Relaxed structures: amorphous As13Se58S29

A learned potential made each cell by melting and quenching, and DFT then relaxed it at 0 K.

A cell of the glass, with its volume free (As12S28Se56), relaxed in r2SCAN+rVV10:
96
Lattice="14.2121 0 0 0 14.2121 0 0 0 14.2121" pbc="T T T"
Se 8.305 3.368 0.273
S 9.492 14.184 0.444
Se 1.471 2.57 0.554
Se 13.339 3.54 0.595
S 8.982 7.58 0.689
S 10.244 9.186 0.677
Se 5.976 0.366 0.915
Se 2.634 11.678 1.126
Se 5.599 6.993 1.357
Se 10.126 5.852 1.508
Se 3.406 6.24 1.515
Se 0.497 7.961 1.478
S 7.769 11.008 1.614
S 2.453 8.083 2.406
Se 4.37 3.316 2.451
Se 11.103 12.121 2.505
As 9.651 10.194 2.648
Se 2.129 2.693 2.844
Se 12.715 3.582 2.762
S 13.569 6.624 2.852
Se 5.653 1.48 3.025
Se 6.709 12.192 3.144
As 3.294 12.682 3.116
Se 0.966 13.404 3.33
S 12.087 1.462 3.388
S 9.546 5.624 3.633
Se 6.248 6.756 3.615
Se 7.506 4.79 3.71
Se 12.057 7.831 3.905
Se 13.904 10.745 4.315
S 12.075 11.985 4.462
Se 3.227 10.815 4.735
As 6.42 10.409 4.804
S 12.257 1.738 5.373
S 13.213 8.934 5.407
Se 7.81 0.094 5.476
Se 1.405 6.464 5.455
S 3.916 4.319 5.7
Se 0.789 13.689 5.663
Se 0.242 1.724 5.908
S 8.354 10.718 5.928
S 4.876 11.463 6.047
Se 13.989 4.946 6.125
S 4.162 7.788 6.578
Se 8.295 1.907 6.915
S 4.803 2.984 6.925
As 3.031 5.893 7.121
Se 10.505 5.658 7.221
As 8.199 12.614 7.198
Se 6.209 7.259 7.25
Se 10.537 13.164 7.35
Se 12.729 6.2 7.728
S 3.062 2.099 7.784
Se 10.936 9.4 7.766
S 3.316 0.121 7.96
S 13.376 12.003 8.567
Se 6.943 1.318 8.803
Se 9.976 4.076 8.865
Se 8.95 9.069 9.007
As 11.199 11.493 8.95
Se 13.927 2.482 9.361
S 6.029 7.189 9.409
Se 5.703 10.509 9.427
Se 5.831 4.93 9.726
S 3.547 10.27 9.843
Se 4.03 13.903 10.044
S 0.403 0.57 10.237
Se 13.567 9.05 10.269
As 0.088 11.361 10.531
Se 8.394 1.635 10.593
As 11.03 7.039 10.647
Se 9.278 5.389 10.737
S 0.962 5.437 10.781
Se 9.732 13.904 11.011
As 2.38 1.131 11.145
Se 13.498 4.011 11.103
Se 3.303 8.473 11.084
S 9.69 8.812 11.08
As 6.83 10.921 11.579
Se 5.713 5.073 12.051
Se 12.582 11.967 12.132
As 13.939 8.36 12.502
S 3.771 4.202 12.648
Se 2.096 5.665 12.663
Se 12.01 6.852 12.822
S 6.443 9.089 12.777
Se 5.201 12.196 12.829
Se 8.903 12.823 12.869
S 2.257 13.869 12.924
Se 10.165 2.923 13.13
Se 2.812 9.395 13.179
Se 6.388 2.179 13.73
Se 13.511 10.499 13.68
Se 0.535 0.504 13.927
S 11.06 1.063 14.176
As 4.892 10.212 14.184

A cell of the glass, with its volume free (As14S29Se58), relaxed in r2SCAN+rVV10:
101
Lattice="14.3899 0 0 0 14.3899 0 0 0 14.3899" pbc="T T T"
S 2.551 2.256 0.089
Se 12.143 2.638 0.18
Se 14.257 9.306 0.174
Se 9.931 9.995 0.221
Se 1.421 0.392 0.299
Se 2.273 6.075 0.4
Se 3.255 10.391 0.504
Se 8.607 4.002 0.574
As 0.349 4.621 0.722
As 9.369 7.682 0.726
S 12.028 13.842 0.86
S 6.613 4.236 1.484
Se 8.16 13.727 1.521
Se 5.877 2.168 1.782
S 11.406 5.4 1.904
Se 13.411 6.322 1.887
Se 6.964 9.141 2.124
Se 12.349 1.245 2.183
Se 6.321 12.415 2.217
Se 3.23 5.629 2.536
Se 14.119 12.067 2.484
Se 3.143 11.369 2.724
Se 7.754 1.153 2.912
S 3.714 7.674 3.194
Se 1.806 2.366 3.414
S 1.212 10.648 3.409
Se 5.923 7.582 3.495
S 7.23 10.899 3.505
S 2.339 0.272 3.558
Se 11.048 4.02 3.597
S 11.292 8.545 4.119
Se 13.206 13.423 4.198
Se 11.03 12.51 4.372
Se 4.288 0.149 4.655
Se 7.342 3.661 4.761
S 14.206 4.433 4.933
Se 8.747 6.614 5.084
S 0.436 2.535 5.242
S 12.273 7.147 5.243
Se 9.539 8.828 5.423
S 5.264 3.5 5.497
As 10.83 5.429 5.592
Se 4.689 5.61 5.767
Se 1.705 7.684 5.833
S 11.564 1.447 5.898
Se 9.395 0.922 6.181
Se 5.672 11.687 6.333
S 10.941 11.506 6.358
As 1.271 5.34 6.484
Se 8.533 3.034 6.692
As 3.587 1.035 6.791
Se 0.127 9.082 6.829
Se 4.593 8.578 6.945
Se 8.886 12.043 6.991
Se 6.655 9.813 7.351
Se 5.825 0.697 7.63
Se 12.109 2.694 7.607
Se 2.816 13.418 7.877
As 5.14 6.491 7.994
Se 13.938 5.66 8.104
Se 13.951 12.571 8.244
As 5.106 12.884 8.381
S 11.795 8.104 8.679
Se 8.623 13.599 8.841
As 9.554 5.947 8.912
S 3.067 6.225 8.901
As 14.07 7.938 8.935
Se 0.058 0.28 9.112
Se 3.068 9.908 9.251
Se 12.346 1.274 9.465
Se 3.383 4.155 9.556
S 7.798 4.649 9.737
Se 11.031 10.967 9.761
S 8.718 2.87 10.034
Se 8.722 7.961 9.986
Se 14.244 11.162 10.159
Se 11.332 5.036 10.331
S 1.969 11.35 10.65
Se 7.546 12.448 10.577
As 10.927 8.756 10.716
Se 4.836 9.372 10.709
Se 3.613 0.679 11.29
Se 11.237 12.54 11.481
Se 10.177 3.434 11.632
S 3.475 4.56 11.772
S 4.973 5.892 12.051
Se 0.669 6.63 12.163
Se 4.065 7.924 12.38
Se 3.909 13.001 12.445
As 9.06 12.49 12.502
S 13.789 8.41 12.615
S 8.797 10.262 12.705
S 0.227 0.243 12.833
S 14.014 4.862 12.951
As 8.369 5.527 13.02
As 12.422 0.585 13.307
As 4.521 1.75 13.286
S 10.345 6.575 13.328
S 5.103 14.099 14.028
Se 7.222 7.432 14.08
S 1.306 10.954 14.101

A cell of the glass, with its volume free (As12S28Se56), relaxed in r2SCAN+rVV10:
96
Lattice="14.2539 0 0 0 14.2539 0 0 0 14.2539" pbc="T T T"
Se 12.613 8.886 0.417
Se 4.044 12.365 0.547
Se 9.185 12.809 0.635
Se 4.182 3.066 0.653
S 7.77 4.184 0.843
Se 13.949 3.584 0.917
Se 1.164 5.439 1.031
Se 5.019 10.254 1.042
Se 4.137 6.571 1.173
S 8.079 6.136 1.441
Se 2.416 0.886 2.013
Se 6.001 0.788 2.184
As 3.129 4.645 2.236
S 0.395 0.094 2.253
As 0.579 12.046 2.312
Se 12.419 11.927 2.359
S 5.085 7.665 2.821
As 3.547 9.324 2.757
As 8.686 12.832 3.039
Se 13.898 7.248 3.053
Se 6.314 12.889 3.105
S 11.712 1.678 3.409
S 9.738 2.179 3.364
S 8.827 10.635 3.494
Se 8.094 6.344 3.631
S 5.67 3.818 3.737
S 12.285 8.498 4.004
Se 12.948 3.4 4.089
Se 10.311 5.556 4.095
Se 2.967 1.344 4.305
As 5.409 1.624 4.354
Se 3.25 12.2 4.492
Se 0.964 11.618 4.647
Se 11.711 12.438 4.586
S 4.349 10.281 4.663
Se 0.603 6.197 4.903
S 8.889 1.446 5.108
S 11.303 7.167 5.2
Se 2.679 7.251 5.172
Se 10.298 10.683 5.195
Se 5.538 4.972 5.639
S 8.226 2.99 6.281
Se 7.688 8.627 6.268
Se 13.01 3.311 6.44
S 3.591 4.445 6.467
S 0.585 2.218 6.879
Se 5.164 13.343 7.013
Se 8.653 12.734 7.138
As 2.529 8.605 7.216
Se 3.982 2.411 7.318
Se 13.878 0.231 7.544
S 1.216 13.065 7.497
S 9.71 3.534 7.594
Se 8.749 7.006 7.595
Se 6.23 9.655 7.8
Se 4.642 7.985 8.224
Se 7.044 14.153 8.165
S 10.595 7.896 8.404
S 3.951 12.051 8.376
Se 1.638 6.764 8.476
S 9.452 11.542 8.823
S 5.441 2.873 8.922
Se 11.618 11.875 8.935
Se 10.055 1.975 9.099
S 2.555 13.267 9.194
Se 13.991 3.748 9.718
S 4.308 3.979 10.206
As 0.538 8.075 10.186
As 1.097 1.764 10.268
Se 10.108 8.714 10.424
Se 12.049 13.657 10.424
Se 1.995 9.956 10.457
Se 8.998 2.855 11.098
As 9.888 6.464 11.221
Se 5.411 13.259 11.308
Se 3.129 2.592 11.43
Se 5.688 9.467 11.452
Se 12.633 4.013 11.623
Se 7.563 6.287 11.755
S 3.275 6.973 11.85
S 1.253 6.874 12.02
Se 5.957 1.107 12.272
S 0.369 1.315 12.326
As 3.44 9.191 12.344
Se 8.321 1.102 12.457
Se 3.491 12.617 12.542
Se 11.553 12.81 12.542
As 0.38 3.568 12.894
Se 14.015 9.911 12.988
As 6.759 8.132 13.177
S 10.399 6.552 13.45
Se 13.652 12.161 13.405
Se 8.799 9.41 13.513
Se 7.765 11.589 13.51
Se 5.974 4.168 13.814
S 12.389 6.888 13.752

A cell of the glass, with its volume free (As14S30Se60), relaxed in r2SCAN+rVV10:
104
Lattice="14.633 0 0 0 14.633 0 0 0 14.633" pbc="T T T"
Se 2.251 6.506 0.059
Se 4.731 13.441 0.156
Se 11.474 11.569 0.412
Se 8.769 3.781 0.455
Se 1.346 11.263 0.459
Se 5.916 5.773 0.566
Se 2.073 0.141 0.853
Se 3.307 10.272 1.114
Se 13.268 5.657 1.29
Se 4.164 7.092 1.334
Se 10.211 13.269 1.348
Se 3.262 3.365 1.434
Se 10.619 8.089 1.646
Se 8.533 1.812 1.752
S 6.38 1.547 1.933
S 11.149 5.983 1.861
As 11.778 0.362 2.126
Se 6.985 8.946 2.065
Se 7.778 11.219 2.657
Se 13.616 13.548 2.74
As 2.767 1.456 2.79
Se 14.566 6.047 3.206
S 0.121 8.24 3.24
Se 0.542 2.27 3.331
S 7.807 7.752 3.683
Se 11.095 10.785 3.787
S 4.642 12.948 3.847
S 10.734 0.597 4.126
Se 10.608 2.815 4.107
As 2.413 12.512 4.212
Se 14.359 0.364 4.429
S 9 11.06 4.444
S 2.83 10.31 4.486
As 5.105 10.842 4.531
S 11.563 8.769 4.712
S 3.246 6.937 4.774
Se 13.709 8.941 5.077
Se 12.478 3.685 5.205
S 6.602 7.811 5.348
Se 5.206 6.066 5.351
Se 3.359 3.518 5.683
S 6.889 0.293 6.147
Se 1.098 3.316 6.429
S 2.004 13.021 6.41
S 12.151 13.003 6.371
Se 4.707 0.408 6.527
Se 2.44 7.684 6.695
S 5.465 11.524 6.687
Se 8.266 4.41 6.9
S 10.131 5.591 6.985
As 1.425 10.986 7.223
S 4.461 2.489 7.268
As 0.457 6.438 7.349
Se 11.708 4.1 7.399
As 4.836 9.613 7.71
Se 12.641 11.306 7.652
Se 10.98 14.396 7.723
S 7.583 13.896 7.755
Se 13.905 1.262 8.318
Se 1.193 4.469 8.477
Se 8.016 8.983 8.559
Se 9.422 10.82 8.905
Se 14.581 11.926 8.86
S 7.691 4.364 9.023
S 11.635 8.454 9.003
Se 2.976 10.399 9.033
As 8.251 0.889 9.227
Se 4.285 5.503 9.329
Se 0.475 7.813 9.347
S 12.355 14.596 9.36
Se 6.546 6.188 9.501
S 6.135 9.595 9.571
As 12.956 6.821 9.858
S 0.603 1.543 10.051
Se 6.168 1.788 10.087
Se 2.929 14.027 10.114
Se 4.902 12.822 10.232
As 10.479 9.502 10.652
Se 10.856 4.568 10.929
Se 8.343 13.921 11.04
As 13.579 2.245 11.426
Se 12.254 11.032 11.355
Se 3.539 5.562 11.555
As 6.043 14.513 11.551
Se 10.055 2.55 11.825
S 12.713 7.331 12.047
Se 14.464 4.326 12.198
Se 2.021 13.046 12.162
S 14.536 13.424 12.206
S 2.748 2.092 12.55
Se 4.309 3.618 12.642
As 12.264 5.244 12.786
Se 11.07 12.402 12.787
Se 8.075 3.152 12.928
S 1.893 8.187 13.241
Se 14.113 0.718 13.307
Se 8.858 6.71 13.346
S 6.682 6.935 13.415
Se 4.664 10.332 13.758
Se 0.247 9.363 13.976
S 9.993 8.419 14.136
S 6.23 11.719 14.393
Se 5.912 0.759 14.486
As 1.585 2.32 14.543

A cell of the glass, with its volume free (As12S28Se56), relaxed in r2SCAN+rVV10:
96
Lattice="14.1823 0 0 0 14.1823 0 0 0 14.1823" pbc="T T T"
Se 4.07 4.599 0.033
Se 7.641 4.747 0.111
Se 4.826 10.28 0.149
Se 5.768 8.06 0.461
Se 6.77 13.832 0.451
Se 0.467 10.227 0.654
S 12.763 11.367 0.886
S 11.639 0.369 1.177
Se 2.063 4.593 1.206
Se 10.428 2.187 1.307
Se 5.637 3.702 1.597
Se 1.542 6.86 1.607
Se 13.706 0.931 1.807
Se 4.574 1.579 1.928
Se 8.137 6.12 1.897
S 5.02 11.284 2.085
Se 11.667 5.963 2.434
S 10.468 9.285 2.59
Se 8.481 10.275 2.704
As 8.515 1.953 2.847
Se 12.083 10.747 2.925
S 9.709 5.053 3.017
Se 8.155 13.85 2.978
Se 3.213 10.694 3.234
Se 0.18 13.386 3.289
Se 1.874 7.311 3.878
As 3.989 8.506 3.889
As 4.469 1.525 4.389
Se 4.331 4.736 4.438
S 7.527 9.259 4.418
Se 12.534 6.118 4.624
S 5.915 3.216 4.848
Se 5.653 13.636 4.791
S 9.493 2.346 4.95
Se 10.359 13.13 5.1
S 0.738 0.135 5.199
S 11.314 7.376 5.948
Se 0.974 10.823 5.891
Se 11.888 9.496 6.019
Se 8.939 0.572 6.077
Se 6.969 10.587 6.072
S 3.892 12.903 6.061
S 13.228 0.631 6.238
S 3.759 8.76 6.155
Se 1.1 3.35 6.519
Se 3.661 5.442 6.572
S 14.03 9.139 6.673
Se 12.109 12.956 6.708
S 4.974 7.241 6.769
As 4.131 2.016 7.745
Se 13.843 4.73 7.75
Se 8.451 10.114 7.87
As 1.27 12.208 7.937
S 1.886 1.915 8.014
As 4.896 12.562 8.039
Se 10.802 1.499 8.403
S 0.859 6.391 8.547
Se 9.195 12.21 8.643
As 9.079 3.197 8.745
Se 10.398 5.224 8.735
Se 3.201 11.089 8.894
Se 5.128 3.917 9.016
Se 13.845 10.937 9.198
Se 4.325 0.356 9.415
Se 5.927 8.447 9.641
S 12.328 1.902 9.945
S 7.73 12.749 10.192
Se 10.126 8.419 10.251
As 8.994 6.267 10.407
Se 4.177 6.965 10.609
As 1.01 6.148 10.808
S 9.054 3.207 11.016
Se 5.442 3.3 11.246
Se 2.077 3.977 11.185
Se 13.978 12.237 11.184
Se 7.318 1.888 11.314
S 13.009 5.84 11.272
S 11.841 12.854 11.304
S 6.372 9.624 11.4
Se 1.488 9.445 11.572
Se 11.711 0.798 11.776
As 0.658 2.192 11.905
Se 8.448 11.75 12.076
S 10.043 5.901 12.439
Se 3.417 8.215 12.371
As 10.725 8.075 12.585
Se 3.572 12.583 12.615
As 7.244 7.955 12.728
Se 5.337 14.093 12.66
S 0.093 8.826 13.142
S 13.46 5.423 13.236
S 2.297 1.631 13.405
Se 13.133 3.256 13.376
Se 8.873 13.512 13.514
S 8.984 8.977 13.721
Se 1.923 13.742 13.973

A cell of the glass, with its volume free (As14S30Se60), relaxed in r2SCAN+rVV10:
104
Lattice="14.5108 0 0 0 14.5108 0 0 0 14.5108" pbc="T T T"
Se 5.064 13.496 0.018
Se 1.773 13.273 0.234
S 8.935 14.025 0.491
S 12.59 3.187 0.59
S 10.648 5.784 0.643
S 0.038 2.629 0.719
Se 4.395 2.567 0.66
Se 14.316 12 0.714
Se 0.522 9.782 0.781
Se 7.403 1.039 1.013
S 13.843 6.48 1.403
As 3.934 10.611 1.413
Se 5.978 9.297 1.522
S 10.152 9.093 1.571
Se 8.541 12.232 1.683
Se 12.414 0.067 2.017
Se 8.66 2.771 2.016
S 4.709 12.656 2.083
S 3.023 1.885 2.237
Se 6.366 5.247 2.448
As 11.954 12.224 2.533
S 4.641 6.673 2.828
S 11.714 9.017 2.856
As 12.299 6.778 3.049
Se 2.848 5.464 3.071
S 3.336 9.696 3.441
S 7.868 6.362 3.525
Se 9.835 12.384 3.635
As 14.139 14.439 3.657
As 4.105 3.011 4.005
S 1.74 10.845 4.06
S 8.366 2.656 4.229
S 11.764 2.754 4.365
Se 13.179 12.399 4.6
S 7.049 13.309 4.706
Se 4.439 0.596 4.769
Se 13.857 7.409 4.778
Se 7.376 9.725 4.938
Se 9.999 1.49 5.05
Se 14.496 5.14 5.033
Se 5.823 11.456 5.028
Se 13.37 1.66 5.304
As 2.349 5.417 5.483
Se 2.536 12.192 5.59
S 2.535 3.17 5.657
As 7.342 6.174 5.82
Se 5.853 4.438 6.106
S 9.479 5.351 6.293
Se 11.652 9.51 6.525
Se 7.482 14.096 6.628
S 2.676 8.809 6.675
Se 5.279 0.963 6.88
Se 4.709 8.041 6.995
Se 10.039 11.245 7.001
Se 8.243 9.778 7.136
Se 13.629 10.262 7.404
As 8.777 3.74 7.641
Se 2.45 10.78 7.6
As 12.335 4.82 7.679
Se 0.153 13.89 7.767
S 14.348 3.897 7.988
S 3.992 13.998 8.188
Se 12.465 14.401 8.152
Se 10.971 2.99 8.41
S 4.242 6.491 8.623
Se 1.035 7.419 9.135
Se 5.327 12.538 9.114
Se 1.289 1.045 9.256
Se 7.918 5.235 9.396
Se 12.268 6.413 9.624
Se 14.257 2.6 9.83
Se 4.868 3.264 9.84
Se 13.091 10.021 9.75
S 3.097 7.505 9.935
S 11.821 13.327 10.031
S 6.849 13.861 9.998
Se 8.951 10.558 10.37
As 7.217 3.247 10.501
Se 14.256 6.11 10.742
Se 14.344 11.642 10.825
Se 8.241 8.472 11.144
Se 4.195 1.524 11.323
Se 10.198 3.235 11.55
S 11.904 0.031 11.657
Se 9.854 0.905 11.697
Se 1.708 10.49 11.719
Se 6.118 0.358 11.859
Se 6.1 8.763 12.097
Se 9.25 11.851 12.325
S 6.838 3.998 12.603
Se 1.01 14.276 12.787
As 0.176 9.107 12.967
S 1.345 7.205 13.146
Se 5.296 11.57 13.12
S 11.163 11.218 13.247
Se 0.95 2.109 13.29
As 8.885 3.717 13.54
S 9.408 5.928 13.541
Se 4.564 6.138 13.551
Se 3.308 4.17 13.752
Se 10.927 9.144 13.99
As 6.987 10.082 13.976
As 12.725 5.348 14.31
Se 3.11 7.738 14.454
